Relaxed structures from a DFT study of interstitial O at the coincidence interface of Si-terminated NiSi2(111) with Si-terminated 3C-SiC(111)

They can include metastable forms and reference structures, such as a clean host or a free molecule. Learned potentials proposed many of the starting structures, and made any amorphous part.

A slab (C52Ni36OSi124, net moment 1 μB), relaxed in r2SCAN with the first 53 atoms held:
213
Lattice="11.424 0 0 -5.712 9.8935 0 0 0 33.66" pbc="T T F"
Si -5.708 9.89 13.763
Si 3.042 0.821 14.028
Si 6.178 1.5 14.024
Si 9.194 2.215 14.028
Si 0.776 2.957 14.002
Si 3.931 3.791 14.024
Si 7.038 4.592 14.024
Si 4.911 6.846 14.028
Si -3.531 7.741 14.002
Si 2.766 9.078 14.002
Si -1.379 5.365 14.056
Si 1.758 6.009 14.056
Si -0.368 8.403 14.056
C 9.785 0.465 14.499
C 1.231 1.185 14.499
C 6.131 8.232 14.499
C -1.005 3.548 14.603
C 2.133 4.172 14.607
C -3.157 5.958 14.607
C 0.004 6.592 14.64
C 3.144 7.24 14.603
C -2.128 8.987 14.603
C 1.035 9.646 14.607
C 4.431 2.074 14.676
C 7.415 2.792 14.676
C 5.301 5.017 14.676
Si 5.716 3.294 16.214
Si -5.708 9.89 16.165
Si -1.512 3.404 16.433
Si 1.989 3.573 16.428
Si -3.604 6.382 16.428
Si 3.522 6.873 16.433
Si -1.999 9.499 16.433
Si 1.626 9.821 16.428
Si 0.004 6.592 16.542
Ni 3.898 2.085 16.847
Ni 7.672 2.324 16.847
Ni 5.577 5.473 16.847
Ni 0.246 2.234 17.307
Ni -3.891 8.561 17.307
Ni 3.656 8.981 17.307
Ni -1.802 5.4 17.468
Ni 1.938 5.625 17.468
Ni -0.126 8.751 17.468
Si 2.005 0.93 17.752
Si 5.745 1.109 17.826
Si 9.618 1.262 17.752
Si 3.809 4.361 17.826
Si 7.593 4.412 17.826
Si 5.524 7.69 17.752
Si 0.129 4.414 18.026
Si -1.945 7.572 18.026
Si 1.827 7.79 18.026
Si 0.005 0.001 6.5
Si 3.084 0.756 6.509
Si 6.156 1.518 6.527
Si 9.226 2.284 6.51
Si 0.883 3.054 6.504
Si 3.957 3.802 6.524
Si 7.038 4.558 6.528
Si -1.316 5.332 6.508
Si 1.752 6.083 6.508
Si 4.836 6.839 6.506
Si -3.506 7.598 6.504
Si -0.429 8.365 6.508
Si 2.635 9.125 6.504
C 9.665 0.5 7.077
C 1.322 1.275 7.076
C 4.395 2.024 7.108
C 7.472 2.783 7.113
C -0.879 3.555 7.082
C 2.199 4.315 7.104
C 5.28 5.068 7.107
C -3.071 5.829 7.105
C 0.001 6.592 7.103
C 3.074 7.345 7.082
C 6.158 8.114 7.073
C -2.188 8.869 7.082
C 0.881 9.631 7.103
Si 9.664 0.496 8.979
Si 1.319 1.276 8.978
Si 4.394 2.026 9.012
Si 7.473 2.783 9.015
Si -0.883 3.556 8.986
Si 2.194 4.315 9.007
Si 5.28 5.071 9.011
Si -3.066 5.834 9.008
Si 0.003 6.591 9.006
Si 3.075 7.341 8.985
Si 6.163 8.114 8.976
Si -2.184 8.875 8.985
Si 0.882 9.627 9.008
C 4.839 0.248 9.614
C 7.911 0.999 9.611
C -0.452 1.783 9.562
C 2.631 2.542 9.61
C 5.715 3.293 9.624
C 8.791 4.058 9.616
C 0.432 4.819 9.616
C 3.518 5.576 9.615
C 6.605 6.344 9.609
C -1.747 7.106 9.617
C 1.324 7.849 9.616
C 4.396 8.602 9.562
C -3.934 9.392 9.561
Si -0.465 1.776 11.446
Si 4.409 8.594 11.446
Si -3.933 9.407 11.445
Si 4.837 0.254 11.516
Si 7.914 0.986 11.508
Si 2.618 2.545 11.508
Si 5.716 3.294 11.522
Si 8.787 4.053 11.517
Si 0.421 4.815 11.52
Si 3.523 5.575 11.517
Si 6.615 6.352 11.507
Si -1.744 7.12 11.52
Si 1.334 7.841 11.52
C -5.708 9.89 11.932
C 3.082 0.79 12.111
C 6.154 1.511 12.128
C 9.201 2.265 12.112
C 0.831 3.031 12.1
C 3.953 3.806 12.129
C 7.04 4.565 12.128
C -1.336 5.341 12.145
C 1.758 6.057 12.145
C 4.864 6.827 12.111
C -3.494 7.657 12.1
C -0.41 8.378 12.145
C 2.674 9.089 12.1
Si 3.834 2.167 19.266
Si 7.633 2.227 19.266
Si 5.684 5.487 19.265
Si 0.053 2.2 19.525
Si -3.822 8.739 19.526
Si 3.783 8.826 19.527
Si -1.872 5.465 19.664
Si 1.917 5.526 19.664
Si -0.033 8.778 19.666
Ni 1.985 1.071 20.191
Ni 5.742 1.158 20.188
Ni 9.499 1.172 20.196
Ni 3.854 4.336 20.183
Ni 7.551 4.388 20.188
Ni 5.663 7.63 20.206
Ni 0.037 4.367 20.399
Ni -1.94 7.67 20.4
Ni 1.909 7.729 20.396
Si -5.711 9.891 20.919
Si 3.844 0.008 21.035
Si 7.625 0.056 21.032
Si 1.959 3.254 21.019
Si 9.49 3.318 21.037
Si 3.805 6.554 21.036
Si 7.565 6.566 21.047
Si 5.717 3.295 21.052
Si 0 6.589 21.11
Si 1.946 1.095 22.54
Si 9.504 1.127 22.545
Si 3.847 4.365 22.544
Si 5.728 1.134 22.55
Si 7.582 4.386 22.554
Si 5.707 7.656 22.559
Si 0.014 4.384 22.677
Si -1.913 7.685 22.682
Si 1.913 7.703 22.674
Ni 0.002 0.001 23.243
Ni 1.951 3.278 23.337
Ni 3.841 0.013 23.358
Ni 7.616 0.03 23.366
Ni 5.72 3.295 23.408
Ni 9.49 3.315 23.359
Ni 0.002 6.594 23.416
Ni 3.812 6.556 23.359
Ni 7.604 6.566 23.392
Si 0.002 2.202 24.092
Si -3.812 8.801 24.1
Si 3.818 8.79 24.099
Si 3.825 2.191 24.178
Si 7.62 2.207 24.191
Si -1.907 5.494 24.216
Si 1.905 5.472 24.162
Si 5.704 5.485 24.19
Si 0.014 8.8 24.171
Si 7.619 0.01 25.735
Si 11.416 0.012 25.66
Si 1.965 3.269 25.698
Si 9.507 3.304 25.729
Si 3.796 6.576 25.734
Si -1.887 9.891 25.728
Si 5.724 3.299 25.762
Si -0.001 6.586 25.769
Si 7.605 6.58 25.769
Ni 0.017 2.217 26.359
Ni 1.895 5.459 26.437
Ni -3.824 8.813 26.366
Ni 0.015 8.792 26.443
Ni 3.811 8.795 26.372
Ni 3.837 2.179 26.468
Ni 7.625 2.193 26.47
Ni -1.931 5.505 26.486
Ni 5.688 5.495 26.471
Si 1.889 1.114 27.114
Si 9.551 1.101 27.142
Si 1.919 7.679 27.15
Si 5.706 7.712 27.103
Si 5.73 1.087 27.152
Si 3.784 4.379 27.177
Si 7.577 4.383 27.212
Si -1.924 7.741 27.168
Si 0.048 4.35 27.261
O -0.983 4.911 28.324

A slab (C52Ni36OSi124, net moment 0.9 μB), relaxed in r2SCAN with the first 53 atoms held:
213
Lattice="11.424 0 0 -5.712 9.8935 0 0 0 33.66" pbc="T T F"
Si -5.708 9.89 13.763
Si 3.042 0.821 14.028
Si 6.178 1.5 14.024
Si 9.194 2.215 14.028
Si 0.776 2.957 14.002
Si 3.931 3.791 14.024
Si 7.038 4.592 14.024
Si 4.911 6.846 14.028
Si -3.531 7.741 14.002
Si 2.766 9.078 14.002
Si -1.379 5.365 14.056
Si 1.758 6.009 14.056
Si -0.368 8.403 14.056
C 9.785 0.465 14.499
C 1.231 1.185 14.499
C 6.131 8.232 14.499
C -1.005 3.548 14.603
C 2.133 4.172 14.607
C -3.157 5.958 14.607
C 0.004 6.592 14.64
C 3.144 7.24 14.603
C -2.128 8.987 14.603
C 1.035 9.646 14.607
C 4.431 2.074 14.676
C 7.415 2.792 14.676
C 5.301 5.017 14.676
Si 5.716 3.294 16.214
Si -5.708 9.89 16.165
Si -1.512 3.404 16.433
Si 1.989 3.573 16.428
Si -3.604 6.382 16.428
Si 3.522 6.873 16.433
Si -1.999 9.499 16.433
Si 1.626 9.821 16.428
Si 0.004 6.592 16.542
Ni 3.898 2.085 16.847
Ni 7.672 2.324 16.847
Ni 5.577 5.473 16.847
Ni 0.246 2.234 17.307
Ni -3.891 8.561 17.307
Ni 3.656 8.981 17.307
Ni -1.802 5.4 17.468
Ni 1.938 5.625 17.468
Ni -0.126 8.751 17.468
Si 2.005 0.93 17.752
Si 5.745 1.109 17.826
Si 9.618 1.262 17.752
Si 3.809 4.361 17.826
Si 7.593 4.412 17.826
Si 5.524 7.69 17.752
Si 0.129 4.414 18.026
Si -1.945 7.572 18.026
Si 1.827 7.79 18.026
O 2.502 3.145 5.346
Si 0.013 0.012 6.494
Si 3.096 0.72 6.502
Si 6.149 1.525 6.518
Si 9.269 2.282 6.462
Si 1.178 3.081 6.517
Si 3.685 3.698 6.535
Si 7.007 4.533 6.475
Si -1.299 5.338 6.471
Si 4.806 6.842 6.473
Si -3.507 7.584 6.491
Si -0.431 8.362 6.516
Si 2.632 9.137 6.507
Si 1.746 6.088 6.602
C -0.761 3.548 6.947
C 5.18 5.007 6.968
C 9.675 0.506 7.069
C 1.351 1.27 7.081
C 4.378 2.016 7.109
C 7.492 2.779 7.082
C -3.084 5.803 7.071
C -0.01 6.601 7.122
C 3.067 7.366 7.096
C 6.153 8.107 7.056
C -2.188 8.843 7.087
C 0.873 9.64 7.102
C 2.172 4.413 7.36
Si -0.841 3.556 8.932
Si 9.668 0.501 8.97
Si 1.327 1.272 8.984
Si 4.391 2.022 9.015
Si 7.482 2.78 8.986
Si 5.244 5.049 8.954
Si -3.07 5.822 8.975
Si -0.008 6.594 9.024
Si 3.075 7.351 8.999
Si 6.159 8.109 8.958
Si -2.187 8.866 8.984
Si 0.879 9.63 9.006
Si 2.183 4.352 9.158
C -0.443 1.787 9.549
C 4.834 0.245 9.614
C 7.913 1.001 9.602
C 2.633 2.541 9.644
C 5.716 3.291 9.602
C 8.813 4.049 9.572
C 6.589 6.324 9.564
C -1.76 7.099 9.616
C 1.32 7.853 9.622
C 4.399 8.608 9.561
C -3.936 9.387 9.557
C 0.409 4.83 9.664
C 3.532 5.597 9.659
Si -0.464 1.782 11.439
Si 4.412 8.599 11.445
Si -3.936 9.403 11.443
Si 4.837 0.252 11.516
Si 7.915 0.988 11.502
Si 2.621 2.536 11.527
Si 5.718 3.296 11.51
Si 8.796 4.05 11.496
Si 0.402 4.818 11.546
Si 3.538 5.586 11.54
Si 6.609 6.343 11.485
Si -1.752 7.116 11.519
Si 1.333 7.843 11.524
C 0.004 0.002 11.929
C 3.082 0.782 12.118
C 6.154 1.512 12.123
C 9.203 2.267 12.105
C 0.829 3.031 12.106
C 3.958 3.807 12.133
C 7.045 4.562 12.113
C 4.873 6.834 12.118
C -3.502 7.651 12.09
C -0.414 8.376 12.145
C 2.675 9.091 12.099
C -1.347 5.342 12.154
C 1.758 6.059 12.151
Si 3.834 2.168 19.266
Si 7.634 2.227 19.266
Si 5.682 5.487 19.267
Si 0.053 2.203 19.525
Si -3.82 8.746 19.526
Si 3.783 8.829 19.525
Si -1.874 5.47 19.664
Si 1.916 5.529 19.665
Si -0.03 8.782 19.665
Ni 1.984 1.079 20.2
Ni 5.743 1.161 20.189
Ni 9.501 1.172 20.199
Ni 3.85 4.338 20.189
Ni 7.551 4.388 20.188
Ni 5.662 7.634 20.198
Ni 0.034 4.371 20.397
Ni -1.937 7.677 20.397
Ni 1.912 7.733 20.397
Si -5.71 9.892 20.92
Si 3.844 0.014 21.035
Si 7.625 0.059 21.032
Si 1.953 3.261 21.032
Si 9.492 3.318 21.034
Si 3.806 6.558 21.036
Si 7.563 6.57 21.031
Si 5.714 3.298 21.052
Si 0.002 6.594 21.107
Si 1.946 1.104 22.548
Si 9.506 1.129 22.547
Si 7.583 4.387 22.549
Si 5.704 7.663 22.547
Si 5.729 1.139 22.55
Si 3.844 4.369 22.55
Si 0.016 4.389 22.674
Si -1.909 7.695 22.674
Si 1.916 7.708 22.674
Ni 0.006 0.002 23.247
Ni 3.842 0.022 23.363
Ni 7.616 0.035 23.367
Ni 1.942 3.289 23.367
Ni 5.718 3.3 23.413
Ni 9.496 3.315 23.362
Ni 0.007 6.598 23.415
Ni 3.818 6.563 23.363
Ni 7.597 6.575 23.365
Si 0.002 2.196 24.094
Si -3.806 8.801 24.093
Si 3.819 8.797 24.094
Si 3.822 2.2 24.183
Si 7.618 2.211 24.183
Si -1.914 5.502 24.161
Si 1.915 5.484 24.163
Si 5.711 5.491 24.183
Si 0.015 8.809 24.162
Si 0.006 0.003 25.658
Si 3.828 0.016 25.733
Si 7.614 0.02 25.734
Si 1.929 3.3 25.735
Si 9.509 3.305 25.732
Si 3.818 6.581 25.733
Si 7.612 6.583 25.732
Si 5.718 3.301 25.767
Si 0.006 6.598 25.767
Ni 0.004 2.196 26.367
Ni -1.905 5.499 26.441
Ni 1.913 5.494 26.443
Ni -3.806 8.802 26.366
Ni 0.009 8.803 26.442
Ni 3.82 8.799 26.368
Ni 3.817 2.2 26.472
Ni 7.622 2.204 26.471
Ni 5.716 5.499 26.471
Si 1.896 1.095 27.111
Si 9.539 1.094 27.111
Si 0.003 4.384 27.125
Si -1.911 7.707 27.124
Si 1.925 7.703 27.125
Si 5.718 7.713 27.111
Si 5.72 1.102 27.174
Si 3.813 4.398 27.175
Si 7.62 4.402 27.173

A slab (C52Ni36OSi124, net moment 1 μB), relaxed in r2SCAN with the first 53 atoms held:
213
Lattice="11.424 0 0 -5.712 9.8935 0 0 0 33.66" pbc="T T F"
Si -5.708 9.89 13.763
Si 3.042 0.821 14.028
Si 6.178 1.5 14.024
Si 9.194 2.215 14.028
Si 0.776 2.957 14.002
Si 3.931 3.791 14.024
Si 7.038 4.592 14.024
Si 4.911 6.846 14.028
Si -3.531 7.741 14.002
Si 2.766 9.078 14.002
Si -1.379 5.365 14.056
Si 1.758 6.009 14.056
Si -0.368 8.403 14.056
C 9.785 0.465 14.499
C 1.231 1.185 14.499
C 6.131 8.232 14.499
C -1.005 3.548 14.603
C 2.133 4.172 14.607
C -3.157 5.958 14.607
C 0.004 6.592 14.64
C 3.144 7.24 14.603
C -2.128 8.987 14.603
C 1.035 9.646 14.607
C 4.431 2.074 14.676
C 7.415 2.792 14.676
C 5.301 5.017 14.676
Si 5.716 3.294 16.214
Si -5.708 9.89 16.165
Si -1.512 3.404 16.433
Si 1.989 3.573 16.428
Si -3.604 6.382 16.428
Si 3.522 6.873 16.433
Si -1.999 9.499 16.433
Si 1.626 9.821 16.428
Si 0.004 6.592 16.542
Ni 3.898 2.085 16.847
Ni 7.672 2.324 16.847
Ni 5.577 5.473 16.847
Ni 0.246 2.234 17.307
Ni -3.891 8.561 17.307
Ni 3.656 8.981 17.307
Ni -1.802 5.4 17.468
Ni 1.938 5.625 17.468
Ni -0.126 8.751 17.468
Si 2.005 0.93 17.752
Si 5.745 1.109 17.826
Si 9.618 1.262 17.752
Si 3.809 4.361 17.826
Si 7.593 4.412 17.826
Si 5.524 7.69 17.752
Si 0.129 4.414 18.026
Si -1.945 7.572 18.026
Si 1.827 7.79 18.026
Si 0.005 0.001 6.5
Si 3.084 0.756 6.509
Si 6.156 1.518 6.527
Si 9.226 2.284 6.51
Si 0.883 3.054 6.504
Si 3.957 3.802 6.524
Si 7.038 4.558 6.528
Si -1.316 5.332 6.508
Si 1.752 6.083 6.508
Si 4.836 6.839 6.506
Si -3.506 7.597 6.504
Si -0.429 8.365 6.508
Si 2.635 9.124 6.504
C 9.665 0.5 7.077
C 1.322 1.275 7.076
C 4.395 2.024 7.108
C 7.472 2.783 7.113
C -0.879 3.555 7.082
C 2.199 4.315 7.104
C 5.28 5.068 7.107
C -3.07 5.828 7.105
C 0.001 6.592 7.103
C 3.073 7.345 7.082
C 6.158 8.114 7.073
C -2.188 8.869 7.082
C 0.881 9.631 7.103
Si 9.664 0.496 8.979
Si 1.319 1.276 8.978
Si 4.394 2.026 9.012
Si 7.473 2.783 9.015
Si -0.883 3.556 8.986
Si 2.194 4.315 9.007
Si 5.28 5.071 9.011
Si -3.066 5.833 9.008
Si 0.003 6.591 9.006
Si 3.075 7.341 8.985
Si 6.163 8.114 8.976
Si -2.183 8.875 8.985
Si 0.882 9.627 9.008
C 4.839 0.248 9.614
C 7.911 0.998 9.611
C -0.452 1.782 9.562
C 2.631 2.542 9.61
C 5.715 3.293 9.624
C 8.791 4.057 9.616
C 0.432 4.819 9.616
C 3.518 5.576 9.615
C 6.605 6.344 9.609
C -1.747 7.106 9.617
C 1.325 7.849 9.616
C 4.396 8.602 9.562
C -3.934 9.392 9.561
Si -0.465 1.776 11.446
Si 4.409 8.594 11.446
Si -3.933 9.406 11.445
Si 4.837 0.254 11.516
Si 7.914 0.986 11.508
Si 2.618 2.545 11.508
Si 5.716 3.294 11.522
Si 8.787 4.053 11.517
Si 0.421 4.815 11.52
Si 3.523 5.575 11.517
Si 6.615 6.352 11.507
Si -1.744 7.12 11.52
Si 1.335 7.841 11.52
C -5.708 9.89 11.932
C 3.082 0.79 12.111
C 6.154 1.511 12.129
C 9.202 2.265 12.112
C 0.831 3.031 12.1
C 3.953 3.806 12.129
C 7.04 4.565 12.128
C -1.336 5.341 12.145
C 1.758 6.057 12.145
C 4.864 6.827 12.111
C -3.494 7.657 12.1
C -0.41 8.378 12.145
C 2.674 9.089 12.1
Si 3.835 2.166 19.266
Si 7.635 2.227 19.267
Si 5.683 5.486 19.268
Si 0.057 2.202 19.526
Si -3.821 8.744 19.526
Si 3.783 8.829 19.526
Si -1.872 5.471 19.665
Si 1.917 5.528 19.665
Si -0.031 8.784 19.666
Ni 1.988 1.075 20.2
Ni 5.744 1.16 20.193
Ni 9.504 1.172 20.195
Ni 3.85 4.333 20.184
Ni 7.553 4.39 20.186
Ni 5.661 7.633 20.2
Ni 0.035 4.369 20.396
Ni -1.938 7.681 20.4
Ni 1.91 7.733 20.393
Si -5.706 9.891 20.922
Si 3.846 0.014 21.048
Si 7.628 0.059 21.031
Si 1.955 3.256 21.032
Si 9.492 3.317 21.034
Si 3.804 6.553 21.024
Si 7.564 6.571 21.033
Si 5.717 3.298 21.051
Si 0.001 6.594 21.106
Si 9.51 1.127 22.544
Si 3.845 4.364 22.544
Si 7.588 4.387 22.548
Si 1.951 1.1 22.554
Si 5.728 1.136 22.558
Si 5.707 7.661 22.552
Si 0.018 4.387 22.675
Si -1.909 7.697 22.682
Si 1.915 7.709 22.67
Ni 0.013 0.001 23.245
Ni 3.811 6.554 23.335
Ni 3.838 0.017 23.384
Ni 7.623 0.035 23.362
Ni 1.944 3.284 23.363
Ni 5.723 3.302 23.407
Ni 9.499 3.312 23.361
Ni 0.007 6.598 23.411
Ni 7.604 6.575 23.362
Si 0.004 2.19 24.102
Si -3.809 8.794 24.137
Si 3.829 8.788 24.093
Si 3.829 2.202 24.191
Si 7.619 2.209 24.187
Si -1.914 5.501 24.17
Si 1.914 5.481 24.159
Si 5.712 5.498 24.181
Si 0.021 8.809 24.169
Si 7.634 0.021 25.735
Si 1.931 3.288 25.731
Si 9.506 3.3 25.733
Si 3.782 6.558 25.699
Si 7.611 6.59 25.732
Si -5.701 9.892 25.653
Si 3.837 0.021 25.767
Si 5.732 3.315 25.765
Si -0.003 6.603 25.763
Ni -0.001 2.191 26.367
Ni -1.91 5.492 26.441
Ni 1.891 5.48 26.44
Ni -3.782 8.816 26.392
Ni 0.036 8.806 26.443
Ni 3.837 8.77 26.362
Ni 3.836 2.221 26.473
Ni 7.63 2.207 26.475
Ni 5.703 5.524 26.462
Si 9.546 1.073 27.133
Si -0.008 4.377 27.105
Si 1.95 7.691 27.125
Si 1.909 1.132 27.156
Si 5.731 1.107 27.169
Si 3.819 4.425 27.176
Si 7.607 4.413 27.194
Si -1.873 7.696 27.169
Si 5.678 7.689 27.251
O -4.732 8.326 28.287

A slab (C52Ni36OSi124, net moment 10.8 μB), relaxed in r2SCAN with the first 53 atoms held:
213
Lattice="11.424 0 0 -5.712 9.8935 0 0 0 33.66" pbc="T T F"
Si -5.708 9.89 13.763
Si 3.042 0.821 14.028
Si 6.178 1.5 14.024
Si 9.194 2.215 14.028
Si 0.776 2.957 14.002
Si 3.931 3.791 14.024
Si 7.038 4.592 14.024
Si 4.911 6.846 14.028
Si -3.531 7.741 14.002
Si 2.766 9.078 14.002
Si -1.379 5.365 14.056
Si 1.758 6.009 14.056
Si -0.368 8.403 14.056
C 9.785 0.465 14.499
C 1.231 1.185 14.499
C 6.131 8.232 14.499
C -1.005 3.548 14.603
C 2.133 4.172 14.607
C -3.157 5.958 14.607
C 0.004 6.592 14.64
C 3.144 7.24 14.603
C -2.128 8.987 14.603
C 1.035 9.646 14.607
C 4.431 2.074 14.676
C 7.415 2.792 14.676
C 5.301 5.017 14.676
Si 5.716 3.294 16.214
Si -5.708 9.89 16.165
Si -1.512 3.404 16.433
Si 1.989 3.573 16.428
Si -3.604 6.382 16.428
Si 3.522 6.873 16.433
Si -1.999 9.499 16.433
Si 1.626 9.821 16.428
Si 0.004 6.592 16.542
Ni 3.898 2.085 16.847
Ni 7.672 2.324 16.847
Ni 5.577 5.473 16.847
Ni 0.246 2.234 17.307
Ni -3.891 8.561 17.307
Ni 3.656 8.981 17.307
Ni -1.802 5.4 17.468
Ni 1.938 5.625 17.468
Ni -0.126 8.751 17.468
Si 2.005 0.93 17.752
Si 5.745 1.109 17.826
Si 9.618 1.262 17.752
Si 3.809 4.361 17.826
Si 7.593 4.412 17.826
Si 5.524 7.69 17.752
Si 0.129 4.414 18.026
Si -1.945 7.572 18.026
Si 1.827 7.79 18.026
O 1.168 8.463 5.338
Si 5.687 9.867 6.448
Si 3.103 0.765 6.469
Si 9.194 2.283 6.473
Si 0.88 3.033 6.49
Si 3.955 3.799 6.531
Si 7.03 4.574 6.526
Si -1.309 5.339 6.495
Si 1.767 6.037 6.492
Si 4.83 6.846 6.5
Si -3.468 7.603 6.456
Si -0.142 8.4 6.519
Si 2.361 9.018 6.514
Si 6.148 1.53 6.613
C 9.566 0.438 6.941
C -2.068 8.864 6.949
C 1.31 1.244 7.048
C 4.384 2.036 7.13
C 7.468 2.809 7.128
C -0.885 3.546 7.065
C 2.196 4.281 7.111
C 5.27 5.078 7.11
C -3.062 5.839 7.094
C 0.031 6.59 7.096
C 3.055 7.333 7.081
C 6.177 8.11 7.052
C 0.856 9.735 7.352
Si 9.628 0.473 8.922
Si -2.139 8.874 8.933
Si 1.316 1.261 8.95
Si 4.383 2.029 9.032
Si 7.476 2.794 9.031
Si -0.887 3.551 8.968
Si 2.189 4.303 9.008
Si 5.276 5.073 9.013
Si -3.061 5.84 8.999
Si 0.011 6.589 9.005
Si 3.071 7.336 8.986
Si 6.171 8.11 8.954
Si 0.873 9.666 9.152
C -0.468 1.761 9.518
C 4.396 8.599 9.541
C -3.91 9.381 9.521
C 2.618 2.533 9.612
C 5.711 3.297 9.631
C 8.795 4.065 9.615
C 0.43 4.814 9.61
C 3.511 5.572 9.614
C 6.607 6.344 9.601
C -1.737 7.11 9.601
C 1.325 7.849 9.646
C 4.816 0.259 9.661
C 7.926 1.021 9.653
Si -0.471 1.766 11.425
Si 4.411 8.595 11.434
Si -3.923 9.402 11.426
Si 4.82 0.258 11.543
Si 7.93 0.997 11.532
Si 2.61 2.541 11.508
Si 5.714 3.296 11.527
Si 8.791 4.058 11.518
Si 0.418 4.812 11.517
Si 3.521 5.572 11.517
Si 6.616 6.353 11.502
Si -1.742 7.124 11.513
Si 1.337 7.833 11.537
C -5.702 9.886 11.918
C 3.072 0.79 12.12
C 6.154 1.513 12.133
C 9.21 2.273 12.118
C 0.824 3.026 12.09
C 3.949 3.804 12.128
C 7.041 4.566 12.127
C -1.336 5.345 12.142
C 1.757 6.051 12.15
C 4.863 6.827 12.105
C -3.492 7.657 12.093
C 2.679 9.089 12.103
C -0.411 8.378 12.15
Si 3.834 2.167 19.266
Si 7.633 2.226 19.266
Si 5.682 5.485 19.267
Si 0.052 2.201 19.525
Si -3.821 8.743 19.526
Si 3.782 8.827 19.526
Si -1.874 5.467 19.664
Si 1.916 5.526 19.664
Si -0.031 8.779 19.665
Ni 1.983 1.077 20.2
Ni 5.742 1.158 20.189
Ni 9.5 1.17 20.198
Ni 3.849 4.336 20.19
Ni 7.55 4.385 20.188
Ni 5.661 7.631 20.199
Ni 0.033 4.369 20.397
Ni -1.938 7.674 20.398
Ni 1.911 7.73 20.397
Si -5.711 9.889 20.921
Si 3.843 0.011 21.035
Si 7.624 0.056 21.031
Si 1.952 3.258 21.033
Si 9.491 3.315 21.034
Si 3.805 6.555 21.036
Si 7.562 6.567 21.031
Si 5.713 3.295 21.052
Si 0.001 6.591 21.107
Si 1.945 1.099 22.548
Si 9.504 1.124 22.547
Si 7.582 4.382 22.549
Si 5.703 7.658 22.547
Si 5.727 1.134 22.55
Si 3.842 4.364 22.551
Si 0.014 4.383 22.674
Si -1.911 7.689 22.675
Si 1.914 7.703 22.674
Ni -5.707 9.89 23.247
Ni 3.841 0.016 23.363
Ni 7.615 0.029 23.367
Ni 1.94 3.284 23.367
Ni 5.717 3.294 23.413
Ni 9.494 3.309 23.362
Ni 0.006 6.592 23.416
Ni 3.816 6.558 23.363
Ni 7.596 6.57 23.366
Si 0.001 2.19 24.095
Si -3.808 8.796 24.094
Si 3.818 8.791 24.095
Si 3.821 2.194 24.183
Si 7.616 2.205 24.183
Si -1.916 5.496 24.162
Si 1.913 5.478 24.164
Si 5.709 5.485 24.183
Si 0.013 8.803 24.162
Si 3.826 0.009 25.733
Si 7.612 0.013 25.735
Si 1.927 3.293 25.735
Si 9.507 3.298 25.733
Si 3.816 6.574 25.734
Si 7.609 6.576 25.733
Si -5.708 9.89 25.658
Si 5.716 3.294 25.767
Si 0.004 6.591 25.768
Ni 0.002 2.189 26.368
Ni -1.907 5.492 26.442
Ni 1.911 5.487 26.444
Ni -3.808 8.795 26.367
Ni 0.007 8.796 26.442
Ni 3.817 8.792 26.368
Ni 3.814 2.193 26.472
Ni 7.62 2.197 26.471
Ni 5.714 5.492 26.472
Si 1.894 1.087 27.112
Si 9.537 1.087 27.112
Si 0.001 4.377 27.126
Si -1.913 7.7 27.125
Si 1.922 7.696 27.126
Si 5.716 7.706 27.111
Si 5.717 1.095 27.174
Si 3.811 4.391 27.176
Si 7.618 4.394 27.174
